Relaxed structures from a DFT study of randomly placed interstitial B atoms in Ta (Im-3m); 3.0 per 100 lattice sites

They can include metastable forms, forms that only their symmetry keeps from distorting, and reference structures, such as a clean host or a free molecule. Many lattices were held, and may come from another functional. Learned potentials proposed many of the starting structures, and made any amorphous part.

A periodic cell (6 B and 200 Ta atoms), relaxed in PBEsol with the lattice free:
206
Lattice="-3.3004 -6.5685 -13.1657 3.2937 -13.1242 6.5781 -14.8644 -1.6468 4.9426" pbc="T T T"
Ta -3.329 -6.582 -13.137
Ta -4.952 -8.233 -11.513
Ta -6.582 -9.867 -9.859
Ta -3.305 -9.821 -9.883
Ta -6.61 -6.602 -9.872
Ta -3.306 -6.562 -9.868
Ta -1.723 -14.707 -8.257
Ta -4.872 -11.416 -8.273
Ta -4.9 -4.971 -8.299
Ta -8.253 -11.529 -8.184
Ta -1.65 -11.429 -8.225
Ta -14.854 -8.17 -8.223
Ta -11.5 -8.193 -8.232
Ta -8.225 -8.236 -8.209
Ta -4.959 -8.195 -8.207
Ta -1.665 -8.159 -8.211
Ta -3.35 -16.414 -6.561
Ta -0.431 -16.427 -6.581
Ta -6.531 -16.35 -6.555
Ta -10.387 -13.102 -6.601
B -8.283 -13.14 -6.6
Ta -6.177 -13.111 -6.59
Ta -3.254 -13.072 -6.59
Ta -13.3 -12.606 -6.589
Ta -16.551 -9.787 -6.575
Ta -9.888 -9.814 -6.586
Ta -6.573 -9.842 -6.57
Ta -3.285 -9.787 -6.568
Ta -13.251 -9.725 -6.598
Ta -9.859 -6.568 -6.568
Ta -6.603 -6.557 -6.581
Ta -3.293 -6.551 -6.58
Ta -13.106 -6.596 -6.512
Ta -8.214 -18.021 -4.982
Ta -14.846 -14.715 -4.955
Ta -8.276 -14.717 -4.991
Ta -8.249 -11.521 -5.005
Ta -4.966 -18.073 -4.935
Ta -1.722 -18.124 -4.898
Ta -11.674 -14.82 -4.929
Ta -4.91 -14.78 -4.887
Ta -1.696 -14.701 -4.907
Ta -14.963 -11.36 -4.873
Ta -4.867 -11.398 -4.888
Ta -1.634 -11.434 -4.936
Ta -14.866 -8.156 -4.915
Ta -11.524 -8.152 -4.928
Ta -8.236 -8.194 -4.931
Ta -4.948 -8.169 -4.921
Ta -1.648 -8.177 -4.931
Ta -8.204 -4.886 -4.909
Ta -4.997 -4.898 -4.931
Ta -1.678 -4.921 -4.933
Ta -11.582 -11.326 -4.848
Ta -9.809 -19.736 -3.367
Ta -9.83 -16.375 -3.369
Ta -6.591 -19.7 -3.29
Ta -6.613 -16.396 -3.312
Ta -3.329 -16.416 -3.344
Ta 0.001 -16.397 -3.333
Ta -13.25 -13.102 -3.311
Ta -9.915 -13.111 -3.334
Ta -6.581 -13.089 -3.318
Ta -3.275 -13.071 -3.293
Ta 0 -13.126 -3.307
Ta -13.226 -9.765 -3.284
Ta -9.877 -9.806 -3.298
Ta -6.592 -9.821 -3.291
Ta -3.292 -9.807 -3.269
Ta -16.508 -6.551 -3.308
Ta -9.9 -6.554 -3.273
Ta -3.292 -6.577 -3.275
Ta -13.195 -6.515 -3.273
Ta -3.313 -3.327 -3.262
Ta -13.205 -16.471 -3.233
Ta -6.6 -6.567 -3.249
Ta -6.602 -3.309 -2.816
Ta -5.01 -18.094 -1.706
Ta -14.894 -14.765 -1.667
Ta -11.524 -14.793 -1.72
Ta -8.223 -14.744 -1.686
Ta -5.004 -14.685 -1.71
Ta -1.603 -14.722 -1.727
Ta -14.866 -11.462 -1.665
Ta -11.57 -11.482 -1.742
Ta -8.226 -11.472 -1.699
Ta -1.636 -11.485 -1.652
Ta -11.556 -8.162 -1.664
Ta -14.881 -4.913 -1.661
B -13.195 -18.069 -1.647
Ta -11.091 -18.055 -1.641
Ta -8.179 -18.032 -1.641
Ta -4.955 -11.464 -1.633
Ta -14.874 -8.158 -1.635
Ta -8.237 -8.207 -1.636
Ta -4.962 -8.217 -1.623
Ta -1.635 -8.2 -1.638
Ta -11.548 -4.901 -1.638
Ta -1.647 -4.945 -1.638
Ta -1.644 -1.703 -1.637
Ta -8.308 -4.995 -1.534
Ta -4.894 -5.007 -1.544
Ta -3.313 -16.41 -0.439
Ta -13.198 -16.458 -0.06
Ta -13.275 -13.212 -0.116
Ta -9.851 -13.174 -0.119
Ta -13.271 -9.761 -0.082
Ta -9.858 -9.804 -0.085
Ta -13.218 -19.643 -0.03
Ta -9.81 -16.353 0.04
Ta -6.573 -16.39 -0.009
Ta -0.013 -16.423 -0.039
Ta -0.02 -13.158 -0.029
Ta -6.61 -13.1 0.004
Ta -3.306 -13.127 -0.026
Ta -6.604 -9.859 0.039
Ta -3.31 -9.859 0.004
Ta -0.025 -9.869 -0.006
Ta -9.918 -6.587 0.025
Ta -3.304 -6.588 0.021
Ta 0.003 -6.561 -0.01
Ta -13.212 -6.545 0.002
Ta -9.921 -3.293 0.025
Ta -3.278 -3.328 0.041
Ta 0.002 -3.299 0.001
Ta -6.596 -6.615 0.067
Ta -6.596 -3.328 0.103
Ta -11.604 -11.504 1.148
Ta -11.531 -18.04 1.635
Ta -11.578 -14.784 1.585
Ta -8.222 -14.78 1.619
Ta -4.914 -14.816 1.638
Ta -1.695 -14.843 1.622
Ta 1.614 -14.818 1.625
Ta -14.855 -11.485 1.614
Ta -8.286 -11.502 1.617
Ta -1.654 -11.517 1.608
Ta -14.879 -8.192 1.648
Ta -11.583 -8.21 1.634
Ta -1.66 -8.202 1.623
Ta -14.874 -4.957 1.646
Ta -11.574 -4.938 1.65
Ta -1.641 -4.933 1.65
Ta -8.197 -18.032 1.671
B -3.31 -16.419 1.659
Ta 1.537 -11.619 1.717
Ta -4.944 -11.515 1.656
Ta -8.254 -8.221 1.667
Ta -4.969 -8.221 1.683
Ta -8.274 -4.976 1.684
Ta -4.941 -4.968 1.713
Ta -8.243 -1.676 1.663
Ta -4.931 -1.675 1.682
Ta -10.046 -13.194 3.159
Ta -10.039 -9.884 3.221
Ta -3.252 -9.809 3.22
Ta -13.22 -16.415 3.26
Ta -9.911 -16.401 3.274
Ta -6.592 -16.393 3.322
Ta -3.23 -13.216 3.251
Ta -0.011 -13.189 3.283
Ta -13.211 -13.12 3.261
Ta -6.633 -13.103 3.32
B -11.582 -11.521 3.251
Ta -13.203 -9.913 3.286
Ta -6.631 -9.927 3.32
Ta -0.054 -9.858 3.278
Ta -13.241 -6.594 3.279
Ta -9.951 -6.573 3.297
Ta -6.63 -6.615 3.327
Ta -3.298 -6.57 3.318
Ta 0.026 -6.534 3.271
Ta -13.239 -3.29 3.297
Ta -9.928 -3.263 3.284
Ta -6.586 -3.29 3.289
Ta -8.29 -4.789 4.831
Ta -11.612 -14.835 4.936
Ta -8.283 -14.804 4.93
Ta -8.712 -11.619 4.897
Ta 1.537 -11.58 4.93
B -6.614 -11.508 4.937
Ta -4.517 -11.499 4.921
Ta -1.625 -11.508 4.928
Ta -8.412 -8.323 4.941
Ta -1.581 -8.226 4.872
Ta -11.671 -4.832 4.862
Ta -1.58 -14.778 5.022
Ta -4.99 -14.724 5.015
Ta -11.578 -8.219 5.011
Ta -4.965 -8.191 4.975
Ta -11.722 -11.63 5.347
Ta -6.605 -13.119 6.535
Ta -6.668 -9.927 6.537
Ta -9.927 -16.441 6.564
Ta -0.012 -13.183 6.595
B -9.942 -8.128 6.58
Ta -13.226 -6.533 6.573
Ta -9.966 -13.308 6.732
Ta -3.241 -13.179 6.651
Ta -13.288 -9.824 6.661
Ta -9.981 -10.213 6.788
Ta -8.25 -14.829 8.231
Ta -11.605 -14.868 8.26
Ta -8.198 -11.587 8.296
Ta -11.681 -11.604 8.376
Ta -9.902 -13.143 9.959

A periodic cell (6 B and 200 Ta atoms), relaxed in PBEsol with the lattice free:
206
Lattice="-0.0087 -6.5367 -13.2091 -13.2079 -6.5355 3.2929 -6.6166 13.0832 -6.6132" pbc="T T T"
Ta -8.267 4.897 -18.161
Ta -6.601 6.574 -16.561
Ta -16.55 0.044 -16.527
Ta -9.96 -0.002 -16.471
Ta -3.346 0.043 -16.485
Ta -13.25 3.286 -16.523
Ta -9.946 3.281 -16.534
Ta -6.626 3.274 -16.505
Ta -6.613 0.005 -16.008
Ta -8.272 4.922 -14.975
Ta -18.183 -1.614 -14.889
Ta -14.904 -1.588 -14.874
Ta -11.608 1.636 -14.883
Ta -18.175 1.686 -14.88
Ta -14.891 1.656 -14.884
Ta -11.611 4.906 -14.913
Ta -8.35 -1.711 -14.819
Ta -11.679 -1.58 -14.816
Ta -8.351 1.67 -14.794
Ta -4.909 1.697 -14.763
Ta -4.816 -1.61 -14.675
Ta -10.011 3.221 -13.305
Ta -6.572 3.237 -13.281
Ta -9.991 6.589 -13.328
Ta -6.573 6.597 -13.325
Ta -3.268 -6.554 -13.183
Ta -6.554 -6.537 -13.173
Ta -9.947 -3.256 -13.208
Ta -6.58 -3.272 -13.161
Ta -3.25 -3.281 -13.167
Ta -16.534 -3.209 -13.209
Ta -13.267 -3.224 -13.224
Ta -16.532 0.032 -13.238
Ta -13.249 0.017 -13.206
Ta -9.958 0.005 -13.165
Ta -3.256 0.026 -13.169
Ta -16.514 3.28 -13.222
Ta -13.249 3.279 -13.228
Ta -6.625 0.007 -13.091
Ta -8.295 4.892 -12.055
Ta -11.503 -8.208 -11.699
Ta -11.511 -4.828 -11.676
Ta -14.876 -8.189 -11.624
Ta -8.261 -8.163 -11.565
Ta -8.263 -4.912 -11.569
Ta -1.636 -4.866 -11.563
Ta -14.903 -4.831 -11.639
Ta -18.167 -1.602 -11.604
Ta -14.86 -1.614 -11.555
Ta -11.601 1.615 -11.563
Ta -8.303 1.646 -11.568
Ta -4.948 1.633 -11.551
Ta -18.163 1.657 -11.592
Ta -14.865 1.652 -11.571
Ta -14.867 4.907 -11.571
Ta -11.575 4.892 -11.6
Ta -4.989 4.91 -11.631
Ta -8.273 8.158 -11.624
Ta -4.961 -8.176 -11.548
Ta -4.953 -4.909 -11.536
Ta -11.586 -1.62 -11.548
Ta -8.293 -1.632 -11.53
Ta -4.933 -1.647 -11.52
Ta -13.168 -6.518 -10.365
Ta -9.93 -6.526 -9.953
Ta -3.38 3.249 -9.957
B -8.303 4.874 -9.958
Ta -9.902 6.47 -9.952
Ta -6.713 6.474 -9.994
Ta -13.204 -13.06 -9.906
Ta -13.174 -9.776 -9.944
Ta -9.917 -9.803 -9.931
Ta -6.639 -6.541 -9.904
Ta -3.312 -6.527 -9.943
Ta -13.198 -3.268 -9.918
Ta -9.914 -3.253 -9.914
Ta -6.628 -3.283 -9.914
Ta -3.306 -3.274 -9.907
Ta -16.511 -3.234 -9.911
Ta -16.509 0.008 -9.94
Ta -13.218 -0.002 -9.894
Ta -9.946 0.009 -9.881
Ta -6.632 0.014 -9.927
Ta -3.292 -0.018 -9.887
Ta -19.817 3.276 -9.915
Ta -16.517 3.282 -9.928
Ta -13.2 3.26 -9.928
Ta -9.91 3.278 -9.925
Ta -6.696 3.287 -9.95
Ta -13.164 6.514 -9.93
Ta -6.621 9.811 -9.947
Ta -5.001 4.844 -8.359
Ta -8.299 -8.171 -8.276
Ta -14.788 -8.123 -8.267
Ta -11.579 -8.121 -8.261
B -13.186 -6.53 -8.264
Ta -14.797 -4.943 -8.255
Ta -8.293 -4.901 -8.27
Ta -4.973 -4.903 -8.29
Ta -1.645 -4.88 -8.31
Ta -14.871 -1.648 -8.274
Ta -8.273 -1.632 -8.273
Ta -4.974 -1.647 -8.286
Ta -18.175 1.645 -8.315
Ta -14.875 1.648 -8.298
Ta -5 1.593 -8.282
Ta -18.164 4.926 -8.261
Ta -14.853 4.912 -8.293
Ta -11.563 4.881 -8.256
Ta -11.549 8.162 -8.259
Ta -8.349 8.205 -8.321
Ta -11.584 -4.929 -8.238
Ta -11.565 -1.657 -8.235
Ta -1.697 -1.691 -8.177
Ta -11.594 1.621 -8.238
Ta -8.286 1.631 -8.229
Ta -8.352 4.841 -7.852
Ta -6.591 6.612 -7.003
Ta -16.573 0.012 -6.695
Ta -16.531 3.308 -6.656
Ta -13.196 -9.771 -6.601
Ta -6.615 -6.555 -6.638
Ta -9.905 -6.544 -6.609
Ta -13.229 -3.29 -6.598
Ta -9.868 -3.257 -6.614
Ta -6.589 -3.287 -6.646
Ta -3.298 -3.295 -6.618
Ta -13.261 -0.016 -6.643
Ta -9.904 -0.006 -6.618
Ta -6.594 -0.005 -6.645
Ta -3.333 -0.045 -6.596
Ta -13.266 3.28 -6.649
Ta -3.39 3.25 -6.631
Ta -16.508 6.548 -6.611
Ta -13.21 6.532 -6.603
Ta -9.908 9.816 -6.597
Ta -6.634 9.816 -6.621
Ta -10.014 3.201 -6.522
Ta -6.556 3.234 -6.549
Ta -9.977 6.594 -6.546
Ta -13.196 -6.537 -6.164
Ta -15.049 -1.634 -5.085
Ta -8.091 -1.618 -5.055
Ta -18.165 1.727 -5.084
Ta -8.174 -4.966 -5.013
Ta -15.003 -4.907 -4.951
Ta -4.95 -4.927 -4.985
Ta -4.909 -1.661 -4.969
Ta -11.694 1.537 -4.965
Ta -4.878 1.58 -4.989
Ta -14.984 1.674 -5.039
Ta -18.185 4.936 -4.972
Ta -14.906 4.934 -4.97
Ta -11.664 4.936 -4.979
Ta -4.976 5.029 -4.977
Ta -14.88 8.198 -4.962
Ta -11.485 -8.198 -4.882
Ta -11.462 -4.807 -4.869
Ta -1.646 -1.666 -4.935
Ta -11.57 -1.639 -4.882
Ta -1.701 1.575 -4.901
Ta -8.165 1.727 -4.919
B -6.628 6.565 -4.898
Ta -8.238 8.144 -4.925
Ta -11.557 8.189 -4.939
Ta -5.036 8.192 -4.925
Ta -8.206 4.942 -4.839
Ta -16.66 0.045 -3.376
Ta -9.852 -6.526 -3.282
Ta -6.49 -3.292 -3.308
Ta -3.298 -3.308 -3.318
Ta -13.642 -3.248 -3.31
B -11.533 -3.244 -3.276
Ta -9.424 -3.241 -3.308
Ta -13.702 -0.019 -3.32
B -11.589 -0.003 -3.32
Ta -9.474 -0.002 -3.319
Ta -6.471 0.027 -3.297
Ta -3.256 -0.031 -3.278
Ta -16.558 3.331 -3.333
Ta -13.335 3.276 -3.326
Ta -10.348 3.257 -3.293
B -8.234 3.287 -3.271
Ta -3.231 3.259 -3.264
Ta -13.257 6.563 -3.323
Ta -13.213 -6.525 -3.242
Ta -6.134 3.307 -3.242
Ta -11.529 -4.848 -1.681
Ta -11.538 -1.626 -1.746
Ta -11.66 1.552 -1.681
Ta -8.154 -4.963 -1.612
Ta -1.628 -1.655 -1.645
Ta -15.038 -1.624 -1.605
Ta -8.077 -1.6 -1.565
Ta -4.891 -1.647 -1.632
Ta -4.83 1.589 -1.569
Ta -1.592 1.624 -1.628
Ta -15.004 1.713 -1.637
Ta -8.15 1.706 -1.644
Ta -13.254 0.021 -0.087
Ta -13.192 -6.552 -0.005
Ta -13.224 -3.278 -0.036
Ta -9.858 -3.271 -0.02
Ta -6.557 -3.28 0.019
Ta -9.859 0.016 -0.029
Ta -11.556 -4.895 1.621

A periodic cell (6 B and 200 Ta atoms), relaxed in PBEsol with the lattice free:
206
Lattice="-0.0009 -6.5537 13.2192 -0.0047 -13.1271 -6.6194 16.442 0.0052 0.0015" pbc="T T T"
Ta 6.518 -13.118 -6.586
Ta 11.505 -11.539 -5.458
Ta 1.636 -11.503 -4.963
Ta 4.918 -11.503 -4.953
Ta 8.211 -11.53 -5.007
Ta 14.787 -11.51 -4.97
B 11.513 -11.513 -3.354
Ta 3.322 -9.859 -3.362
Ta 9.869 -7.036 -3.357
Ta 3.287 -13.158 -3.324
Ta 6.575 -13.155 -3.311
Ta 9.893 -13.112 -3.336
Ta 13.109 -13.104 -3.314
Ta 16.411 -13.139 -3.314
Ta 9.854 -9.986 -3.343
Ta 6.588 -9.876 -3.336
Ta 13.088 -9.913 -3.322
Ta 16.432 -9.865 -3.33
Ta 6.604 -6.605 -3.315
Ta 1.73 -11.564 -1.765
Ta 1.715 -8.174 -1.788
Ta 1.631 -14.766 -1.669
Ta 4.919 -14.782 -1.666
Ta 8.202 -14.781 -1.671
Ta 14.802 -14.741 -1.654
Ta 4.968 -11.514 -1.689
Ta 4.983 -8.201 -1.714
Ta 11.503 -4.971 -1.723
Ta 14.718 -4.996 -1.665
Ta 1.62 -4.936 -1.676
Ta 4.972 -4.921 -1.664
Ta 8.299 -4.927 -1.715
Ta 11.511 -14.747 -1.629
Ta 8.187 -11.523 -1.642
Ta 14.751 -11.436 -1.593
Ta 8.161 -8.269 -1.61
Ta 11.503 -8.195 -1.627
Ta 14.72 -8.218 -1.616
B 13.108 -6.598 -1.648
Ta 11.384 -11.589 -1.258
Ta 0.431 -9.932 -0.116
Ta 3.42 -9.883 -0.099
Ta 3.388 -6.478 -0.11
Ta 16.397 -6.52 -0.078
Ta 0.012 -16.368 -0.026
Ta 3.271 -16.391 -0.016
Ta 6.55 -16.387 -0.036
Ta 9.866 -16.384 -0.025
Ta 13.16 -16.364 -0.009
Ta 0.021 -13.095 -0.016
Ta 3.315 -13.145 -0.015
Ta 6.56 -13.137 -0.007
Ta 6.562 -9.845 0.006
B 14.792 -9.815 0.002
Ta 6.586 -6.546 -0.002
Ta 9.835 -6.543 0.02
Ta 0.008 -3.303 0.013
Ta 3.281 -3.289 -0.001
Ta 6.572 -3.289 0.015
Ta 9.868 -3.264 -0.005
Ta 13.159 -3.302 0.043
Ta 0.036 -0.017 0.028
Ta 3.278 -0.013 0.028
Ta 9.764 -13.211 0.097
Ta 13.174 -13.144 0.091
Ta 9.721 -9.832 0.117
Ta 12.714 -9.762 0.157
Ta 13.129 -6.57 0.464
Ta 1.768 -8.103 1.241
Ta 1.645 -14.723 1.644
Ta 4.912 -14.735 1.646
Ta 14.807 -11.422 1.625
Ta 4.954 -8.176 1.636
Ta 1.652 -4.93 1.623
Ta 4.952 -4.895 1.637
Ta 8.223 -4.9 1.635
Ta 8.211 -1.651 1.65
Ta 11.519 -1.637 1.614
Ta 8.196 -14.771 1.651
Ta 11.515 -14.777 1.665
Ta 14.812 -14.712 1.656
Ta 1.755 -11.506 1.68
Ta 4.953 -11.486 1.657
Ta 8.154 -11.486 1.705
Ta 14.904 -8.267 1.654
Ta 8.167 -8.172 1.692
Ta 14.834 -4.858 1.736
Ta 11.462 -4.843 1.732
Ta 1.637 -1.657 1.664
Ta 14.815 -1.652 1.663
Ta 4.921 -1.643 1.668
Ta 11.405 -11.52 1.788
Ta 11.345 -8.155 1.846
Ta 6.504 -16.355 3.286
Ta 9.83 -16.393 3.259
Ta 13.193 -16.395 3.253
Ta 0.054 -16.35 3.293
Ta 3.272 -16.35 3.302
Ta 0.023 -13.078 3.295
Ta 3.297 -13.081 3.31
Ta 6.559 -13.097 3.312
Ta 9.841 -13.123 3.34
Ta 13.152 -13.108 3.326
Ta 0.1 -9.795 3.289
Ta 3.294 -9.771 3.323
Ta 6.538 -9.835 3.343
B 1.677 -8.188 3.332
Ta 0.077 -6.584 3.341
Ta 3.275 -6.572 3.308
Ta 6.554 -6.534 3.292
Ta 0.005 -3.284 3.309
Ta 3.29 -3.296 3.297
Ta 6.577 -3.28 3.293
Ta 9.861 -3.246 3.305
Ta 13.153 -3.231 3.339
Ta 9.8 -9.836 3.388
Ta 13.153 -9.819 3.353
Ta 9.833 -6.51 3.359
Ta 13.163 -6.52 3.394
Ta 11.514 -18.067 4.812
Ta 11.504 -14.77 4.905
Ta 1.653 -14.718 4.947
Ta 4.913 -14.726 4.94
Ta 8.198 -14.74 4.931
Ta 14.825 -14.737 4.906
Ta 14.806 -11.475 4.924
Ta 4.942 -4.902 4.941
Ta 1.675 -18.025 4.977
Ta 4.866 -18.023 4.955
Ta 8.085 -17.966 4.966
Ta 14.924 -17.985 4.955
Ta 1.662 -11.451 4.98
Ta 4.939 -11.473 4.982
Ta 8.193 -11.472 5
Ta 11.506 -11.457 4.968
Ta 4.915 -8.184 4.984
Ta 8.202 -8.178 4.964
Ta 11.508 -8.18 5.004
Ta 14.827 -8.178 4.974
Ta 1.657 -4.921 4.966
Ta 8.216 -4.908 4.951
Ta 11.504 -4.878 4.997
Ta 14.801 -4.883 4.975
Ta 1.673 -8.181 5.424
Ta 9.797 -16.388 6.486
Ta 13.22 -16.388 6.48
Ta 13.156 -13.128 6.522
Ta 0.019 -16.402 6.608
Ta 3.28 -16.391 6.601
Ta 6.541 -16.404 6.588
Ta 0.021 -13.114 6.578
Ta 3.291 -13.113 6.614
Ta 6.56 -13.121 6.6
Ta 9.851 -13.137 6.588
Ta 6.554 -9.839 6.612
Ta 9.84 -9.813 6.607
Ta 13.18 -9.83 6.554
Ta 6.529 -6.545 6.571
Ta 9.83 -6.514 6.612
Ta 13.194 -6.528 6.599
Ta 3.346 -9.894 6.717
Ta 16.411 -9.883 6.68
Ta 3.347 -6.48 6.687
Ta 16.433 -6.487 6.676
Ta 11.506 -14.927 8.098
Ta 4.936 -14.777 8.24
Ta 8.156 -14.839 8.179
Ta 14.843 -14.813 8.176
Ta 14.825 -11.454 8.196
Ta 11.422 -11.406 8.226
Ta 14.868 -8.252 8.241
Ta 8.072 -8.159 8.165
Ta 11.587 -8.103 8.219
Ta 8.103 -4.828 8.18
Ta 14.903 -4.831 8.207
Ta 1.641 -14.773 8.252
Ta 1.644 -11.509 8.288
Ta 4.958 -11.504 8.282
Ta 8.261 -11.49 8.311
Ta 1.673 -8.207 8.347
Ta 4.917 -8.204 8.299
Ta 1.672 -4.863 8.283
Ta 4.892 -4.876 8.259
Ta 11.516 -4.938 8.293
Ta 13.112 -13.165 9.461
Ta 3.301 -13.127 9.878
Ta 16.413 -13.137 9.861
B 9.895 -11.481 9.895
Ta 0.022 -9.88 9.938
Ta 6.565 -9.847 9.919
Ta 13.163 -9.833 9.89
Ta 9.834 -9.381 9.893
B 11.493 -6.591 9.876
Ta 0.098 -6.545 9.938
Ta 3.288 -6.545 9.945
Ta 6.454 -6.518 9.916
Ta 9.385 -6.474 9.885
Ta 13.604 -6.544 9.889
Ta 3.293 -9.876 9.951
Ta 11.593 -8.131 11.541
Ta 14.881 -8.276 11.61
Ta 1.665 -8.221 11.587
Ta 4.902 -8.209 11.592
Ta 8.079 -8.184 11.648
Ta 9.786 -6.61 13.114
Ta 13.257 -6.615 13.131
